Relaxed point defects in Mg5ZnN4 (Pmmn)

Each is one defect in a periodic cell, named by the atoms that it adds and removes. Nearby atoms may have rearranged, and its site needn't be the most stable one. Unless it was free, the lattice is the bulk crystal's, which may come from another functional.

Zn in place of one N atom (Mg40N31Zn9, charge +4, atomic moments summing to 0.5 μB), relaxed in r2SCAN:
80
Lattice="0 0 10.269 -6.7041 -7.0533 5.1345 6.7041 -7.0533 5.1345" pbc="T T T"
N 0.059 -1.758 2.75
Mg -3.384 -3.843 3.79
Mg 0.035 -3.955 3.895
Mg 3.316 -3.956 3.895
Mg -1.658 -1.753 3.982
N 1.676 -6.983 5.096
N -1.66 -3.479 5.086
N 1.677 -3.494 5.171
Zn -1.592 -5.175 6.231
Mg 1.673 -5.217 6.288
Mg 0.103 -7.384 6.367
Mg 3.252 -7.387 6.366
Mg 0.001 -0.32 6.41
Mg -0.03 -3.119 6.454
Mg -2.795 -7.335 6.603
Mg 6.156 -7.334 6.591
Zn -5.027 -8.79 6.659
N -3.297 -5.373 7.397
N 0.014 -5.192 7.46
N 3.337 -5.191 7.458
N -3.413 -8.815 7.889
N -0.04 -8.783 7.894
N 3.385 -8.787 7.894
N -0.045 -1.659 7.987
Mg 0.025 -10.896 8.924
Mg -0.02 -6.652 8.936
Mg 3.366 -6.655 8.931
Mg -3.371 -3.88 8.907
Zn 1.674 -8.751 9.05
Mg -3.423 -6.643 9.022
Mg -0.007 -3.836 9.017
Mg 3.351 -3.835 9.017
Mg -1.694 -8.806 9.123
Zn -5.026 -8.813 9.359
N 1.675 -10.641 10.241
N -1.692 -10.533 10.225
N -1.711 -7.067 10.216
N 5.062 -7.068 10.209
N 1.677 -6.976 10.223
N -1.725 -3.533 10.211
N -5.03 -7.033 10.291
N 1.675 -3.322 10.402
Zn -1.728 -5.345 11.343
Zn 5.08 -5.344 11.334
Zn -1.764 -12.227 11.366
Mg 1.673 -5.237 11.425
Mg 1.678 -12.34 11.493
Mg -0.003 -10.187 11.481
Mg 3.358 -10.187 11.479
Mg -3.352 -7.369 11.549
Mg -0.008 -7.395 11.495
Mg 3.365 -7.396 11.493
Mg -3.319 -10.171 11.592
Mg -0.276 -3.309 11.621
N -0.053 -12.427 12.526
N 3.385 -5.27 12.547
N -3.353 -5.268 12.555
N -0.033 -5.27 12.551
N 0.003 -8.817 13.029
N 3.345 -8.818 13.027
N -3.313 -8.709 13.127
Mg 0.011 -10.934 14.041
Zn -5.032 -8.778 14.038
Mg 0.085 -6.726 14.038
Mg 3.258 -6.729 14.033
Mg -3.049 -6.642 14.012
Mg 0.068 -13.704 14.147
Zn 1.675 -8.854 14.191
Mg -1.609 -8.828 14.269
Mg 4.96 -8.828 14.267
N -1.63 -10.586 15.345
N 1.674 -10.614 15.347
N 4.896 -7.027 15.347
N -1.548 -7.028 15.35
Mg 1.674 -12.326 16.542
Mg 0.018 -10.221 16.632
Mg 3.333 -10.221 16.629
Mg -3.073 -10.363 16.759
N -0.001 -12.317 17.686
Mg -0.318 -13.695 19.134

Zn in place of one N atom (Mg40N31Zn9, charge -2, atomic moments summing to 0.5 μB), loosely relaxed in r2SCAN:
80
Lattice="0 0 10.269 -6.7041 -7.0533 5.1345 6.7041 -7.0533 5.1345" pbc="T T T"
N -0.072 -1.836 2.914
Mg -0.057 -3.9 3.687
Mg 3.394 -3.904 3.669
Mg -3.43 -3.813 3.857
Zn 1.673 -1.798 3.957
N 1.669 -3.631 5.022
N 4.862 -7.061 5.147
N -1.514 -7.027 5.133
N -1.724 -3.561 5.087
N 1.672 -7.098 5.182
Mg 1.667 -5.306 6.225
Mg -0.012 -3.206 6.239
Zn 4.978 -5.271 6.272
Zn -1.617 -5.248 6.276
Mg -5.045 -5.37 6.429
Mg 0.064 -7.4 6.467
Mg 3.277 -7.404 6.475
Mg -0.085 -0.299 6.479
Mg -2.97 -7.37 6.598
Mg 6.332 -7.391 6.599
N 3.313 -5.353 7.428
N 0.035 -5.339 7.437
N -3.284 -5.282 7.537
N -0.136 -1.924 7.739
N -3.287 -8.88 8.044
N 0.003 -8.819 7.978
N 3.343 -8.825 7.985
Mg 0.072 -3.814 8.869
Mg 3.289 -3.823 8.857
Mg 0.072 -10.908 9.002
Mg 0.016 -6.646 9.029
Mg 3.324 -6.649 9.032
Mg -3.325 -3.848 9.018
Mg -3.404 -6.69 9.065
Mg -1.639 -1.746 9.126
Mg -1.636 -8.826 9.202
Zn 1.668 -8.772 9.169
Mg 4.993 -8.813 9.207
N -1.636 -10.636 10.204
N 1.679 -3.699 10.198
N 1.674 -7.072 10.306
N -5.029 -7.043 10.346
N -1.661 -7.047 10.275
N 5.009 -7.039 10.276
N -1.625 -3.476 10.253
N 1.671 -10.585 10.353
Mg -3.343 -10.294 11.352
Mg 1.68 -5.306 11.427
Zn -1.574 -5.21 11.411
Zn 4.918 -5.201 11.418
Mg 0.144 -2.892 11.357
Mg -0.041 -10.27 11.603
Mg 3.375 -10.272 11.598
Mg -3.258 -7.382 11.609
Mg -0.007 -7.407 11.606
Mg 3.365 -7.409 11.61
N 3.325 -5.457 12.609
N 0.028 -5.435 12.601
N -3.284 -5.204 12.578
N -0.078 -12.31 12.691
N -3.19 -9.028 12.834
N 3.351 -8.856 13.116
N -0.004 -8.845 13.12
Zn -4.994 -8.52 13.462
Mg 0.096 -6.749 14.146
Mg 0.043 -13.719 14.209
Mg -0.036 -10.88 14.161
Mg 3.258 -6.757 14.156
Mg -3.225 -6.511 14.217
Zn 1.677 -8.865 14.277
Mg -1.731 -8.779 14.258
N -1.73 -10.512 15.399
N 1.676 -10.6 15.456
Zn -5.018 -7.64 15.563
Mg -3.499 -9.904 16.466
Mg 1.679 -12.338 16.63
Mg -0.072 -10.234 16.723
Mg 3.428 -10.234 16.716
N -0.066 -12.281 17.711
Mg -0.133 -13.611 19.346

One Mg vacancy (Mg79N64Zn16, charge -2), relaxed in r2SCAN:
159
Lattice="-13.4082 0 0 0 -14.1065 0 -6.7041 -7.0533 10.269" pbc="T T T"
N -11.704 -14.115 0.041
N -5.037 -14.106 0.014
N -11.71 -10.564 0.027
N -5.035 -10.591 0.007
N -1.695 -10.536 0
N -5.027 -7.047 0.011
N -5.024 -3.537 0.022
N -1.704 -0.035 0.018
Mg -11.721 -12.335 1.103
Zn -8.379 -12.346 1.146
Mg -5.04 -12.345 1.13
Zn -1.697 -12.331 1.076
Mg -11.729 -5.283 1.139
Mg -5.017 -5.293 1.148
Mg -13.425 -7.35 1.248
Zn -8.394 -5.293 1.162
Zn -1.679 -5.277 1.158
Mg -13.418 -3.181 1.241
Mg -6.72 -14.469 1.286
Mg -10.035 -14.447 1.31
Mg -3.336 -14.439 1.316
Mg -10.03 -10.235 1.293
Mg -6.721 -10.224 1.279
Mg -3.339 -10.235 1.291
Mg -10.058 -7.416 1.296
Mg -6.722 -7.394 1.276
Mg -3.312 -7.412 1.297
Mg -10.05 -3.157 1.291
Mg -6.722 -3.191 1.292
Mg -3.318 -3.157 1.295
Mg -13.419 -10.261 1.5
Mg -13.432 -14.357 1.635
N -13.425 -12.29 2.143
N -10.053 -12.355 2.311
N -3.378 -12.35 2.314
N -6.702 -12.34 2.317
N -13.402 -5.295 2.293
N -10.069 -5.297 2.332
N -6.698 -5.291 2.323
N -3.352 -5.296 2.339
N -10.067 -15.865 2.827
N -6.708 -15.878 2.817
N -3.322 -15.859 2.837
N -10.076 -8.839 2.828
N -6.717 -8.815 2.812
N -3.328 -8.838 2.832
N -13.411 -8.63 2.767
N -13.405 -1.954 2.797
Mg -6.688 -13.757 3.842
Mg -10.103 -10.952 3.841
Mg -6.699 -10.929 3.843
Mg -3.387 -10.94 3.839
Mg -13.387 -6.736 3.805
Mg -13.385 -3.852 3.799
Mg -10.125 -3.841 3.842
Mg -10.098 -13.758 3.87
Mg -3.363 -13.747 3.872
Mg -10.129 -6.738 3.852
Mg -6.692 -6.711 3.857
Mg -3.326 -6.736 3.859
Mg -6.685 -3.875 3.859
Mg -3.322 -3.848 3.852
Mg -8.388 -15.87 3.995
Zn -5.015 -15.871 3.983
Mg -14.991 -15.761 3.997
Zn -11.843 -15.728 3.983
Zn -11.846 -8.962 3.953
Mg -14.991 -8.924 3.974
Mg -8.397 -8.82 3.996
Zn -5.024 -8.814 3.982
Mg -13.562 -11.919 4.079
N -15.072 -17.612 5.132
N -8.379 -17.62 5.137
N -8.356 -14.115 5.118
N -5.052 -14.091 5.147
N -15.104 -10.678 5.112
N -11.745 -10.693 5.137
N -8.39 -10.572 5.117
N -5.04 -10.59 5.145
N -15.077 -7.11 5.138
N -8.382 -7.069 5.136
N -5.023 -17.643 5.162
N -15.185 -14.09 5.193
N -11.624 -14.12 5.231
N -11.736 -7.075 5.165
N -5.028 -7.044 5.161
N -11.736 -3.553 5.157
Mg -13.416 -14.448 6.232
Mg -11.684 -12.393 6.334
Zn -8.379 -12.339 6.283
Mg -5.043 -12.339 6.271
Mg -13.421 -10.275 6.346
Zn -15.066 -5.3 6.281
Mg -11.742 -5.306 6.271
Zn -8.378 -5.286 6.316
Mg -5.021 -5.289 6.295
Mg -16.715 -17.286 6.423
Mg -13.411 -17.276 6.402
Mg -10.064 -17.287 6.418
Mg -16.797 -14.484 6.438
Mg -9.979 -14.485 6.439
Mg -6.721 -14.459 6.413
Zn -15.131 -12.398 6.401
Mg -16.736 -10.247 6.42
Mg -10.058 -10.245 6.418
Mg -6.731 -10.215 6.417
Mg -16.732 -7.412 6.43
Mg -13.417 -7.432 6.411
Mg -10.043 -7.411 6.431
Mg -6.72 -17.285 6.462
Mg -6.722 -7.384 6.475
N -6.703 -12.332 7.445
N -16.819 -12.335 7.495
N -13.393 -12.327 7.451
N -10.025 -12.337 7.49
N -16.753 -5.298 7.462
N -13.401 -5.302 7.464
N -10.067 -5.298 7.465
N -6.69 -5.297 7.508
N -13.418 -15.846 7.912
N -13.416 -8.854 7.929
N -16.752 -8.829 7.947
N -16.768 -15.888 7.96
N -10.034 -15.891 7.962
N -6.708 -15.847 7.96
N -10.047 -8.83 7.951
N -6.709 -8.832 7.969
Mg -13.387 -13.791 8.911
Mg -16.786 -17.974 8.978
Mg -13.393 -17.99 8.972
Mg -10.063 -17.97 8.978
Mg -16.783 -13.756 8.99
Mg -10.074 -13.755 8.992
Mg -6.686 -13.749 8.956
Mg -16.789 -10.923 8.987
Mg -13.387 -10.924 8.96
Mg -10.062 -10.927 8.99
Mg -6.685 -10.925 8.962
Mg -16.774 -6.706 8.993
Mg -13.391 -6.71 8.977
Mg -10.075 -6.708 8.994
Mg -6.69 -17.977 9.061
Zn -18.44 -15.869 9.146
Mg -15.082 -15.87 9.109
Zn -11.738 -15.874 9.081
Mg -8.372 -15.862 9.148
Zn -18.43 -8.81 9.142
Mg -15.081 -8.825 9.12
Zn -11.735 -8.826 9.101
Mg -8.38 -8.815 9.15
Mg -6.69 -6.722 9.095
N -15.078 -17.62 10.249
N -8.386 -14.096 10.238
N -8.385 -10.576 10.244
N -18.432 -14.073 10.263
N -15.087 -14.124 10.252
N -18.43 -10.6 10.267
N -15.086 -10.57 10.26
N -15.074 -7.076 10.255
